Relaxed crystal structures

MnV4O5 (R-3m), relaxed in r2SCAN+U:
{"group": "R-3m", "cell": {"a": 3.157, "c": 35.489}, "sites": [["Mn", "3a", 0, 0, 0], ["V", "6c", 0, 0, 0.1995], ["V", "6c", 0, 0, 0.4018], ["O", "6c", 0, 0, 0.1011], ["O", "6c", 0, 0, 0.2977], ["O", "3b", 0, 0, 0.5]]}

MnV4O5 (Immm), relaxed in r2SCAN+U:
{"group": "Immm", "cell": {"a": 3.055, "b": 4.344, "c": 15.486}, "sites": [["Mn", "2a", 0, 0, 0], ["V", "4i", 0, 0, 0.201], ["V", "4i", 0, 0, 0.3988], ["O", "2d", 0.5, 0, 0.5], ["O", "4j", 0.5, 0, 0.1028], ["O", "4j", 0.5, 0, 0.3004]]}

MnV4O5 (C2/m), relaxed in r2SCAN+U:
{"group": "C2/m", "cell": {"a": 21.865, "b": 3.148, "c": 2.988, "beta": 97.44}, "sites": [["Mn", "2a", 0, 0, 0], ["V", "4i", 0.2007, 0, 0.1676], ["V", "4i", 0.3991, 0, 0.3642], ["O", "2d", 0, 0.5, 0.5], ["O", "4i", 0.1021, 0, 0.1343], ["O", "4i", 0.3, 0, 0.3297]]}

MnV4O5 (C2/m), relaxed in r2SCAN:
{"group": "C2/m", "cell": {"a": 21.594, "b": 3.147, "c": 2.938, "beta": 96.89}, "sites": [["Mn", "2a", 0, 0, 0], ["V", "4i", 0.201, 0, 0.1596], ["V", "4i", 0.3993, 0, 0.352], ["O", "2d", 0, 0.5, 0.5], ["O", "4i", 0.1027, 0, 0.1458], ["O", "4i", 0.3001, 0, 0.3367]]}

MnV4O5 (P21/m), relaxed in r2SCAN+U:
{"group": "P2_1/m", "cell": {"a": 2.988, "b": 3.148, "c": 21.769, "beta": 93.39}, "sites": [["Mn", "2e", 0.2251, 0.25, 0.4477], ["V", "2e", 0.0274, 0.25, 0.2472], ["V", "2e", 0.364, 0.25, 0.6533], ["V", "2e", 0.5842, 0.25, 0.8515], ["V", "2e", 0.8056, 0.25, 0.0494], ["O", "2e", 0.1348, 0.25, 0.3457], ["O", "2e", 0.2783, 0.25, 0.5527], ["O", "2e", 0.472, 0.25, 0.7524], ["O", "2e", 0.6944, 0.25, 0.9505], ["O", "2e", 0.9157, 0.25, 0.1483]]}
